Relaxed point defects in Lu3Y4Pd4 (I4/mmm)

Each is one defect in a periodic cell, named by the atoms that it adds and removes. Nearby atoms may have rearranged, and its site needn't be the most stable one. Unless it was free, the lattice is the bulk crystal's, which may come from another functional.

One interstitial H atom (HLu12Pd16Y16, net moment 0.6 μB), relaxed in r2SCAN with the lattice free:
45
Lattice="-0.003 6.9505 -0.0014 -6.9448 -6.9475 0.0019 -15.6286 -12.1613 21.6854" pbc="T T T"
Pd -5.209 -1.729 1.662
Pd -5.21 1.73 1.666
Pd -1.735 1.727 1.667
Pd -1.737 5.221 1.671
Lu -3.476 3.478 3.349
Lu -6.946 -3.471 3.351
Lu -6.948 0.005 3.375
Lu -3.474 0.002 3.374
Pd -8.684 -5.191 4.99
Pd -8.684 -1.742 4.98
Pd -5.208 -1.74 5.001
Pd -5.211 1.745 4.978
Y -10.412 -6.947 6.821
Y -10.426 -3.467 6.771
Y -6.937 -3.47 6.767
Y -6.953 0.002 6.823
H -8.682 -6.919 8.149
Y -12.159 -5.217 9.525
Y -8.687 -5.221 9.543
Y -8.678 -1.701 9.464
Y -12.153 -8.701 9.552
Y -13.887 -10.431 12.171
Y -13.894 -6.95 12.16
Y -10.412 -6.956 12.159
Y -10.421 -3.478 12.176
Y -15.623 -12.172 14.835
Y -12.15 -8.69 14.826
Y -15.626 -8.693 14.932
Y -12.155 -5.212 14.919
Pd -17.358 -13.904 16.685
Pd -17.36 -10.431 16.683
Pd -13.888 -10.433 16.687
Pd -13.888 -6.953 16.679
Lu -19.093 -15.643 18.291
Lu -19.095 -12.167 18.326
Lu -15.621 -12.17 18.293
Lu -15.623 -8.693 18.33
Pd -20.831 -17.376 19.998
Pd -20.831 -13.906 19.995
Pd -17.361 -13.904 19.998
Pd -17.361 -10.429 19.996
Lu -19.098 -12.165 21.681
Lu -19.1 -8.689 21.671
Lu -15.627 -8.69 21.679
Lu -15.629 -5.215 21.671
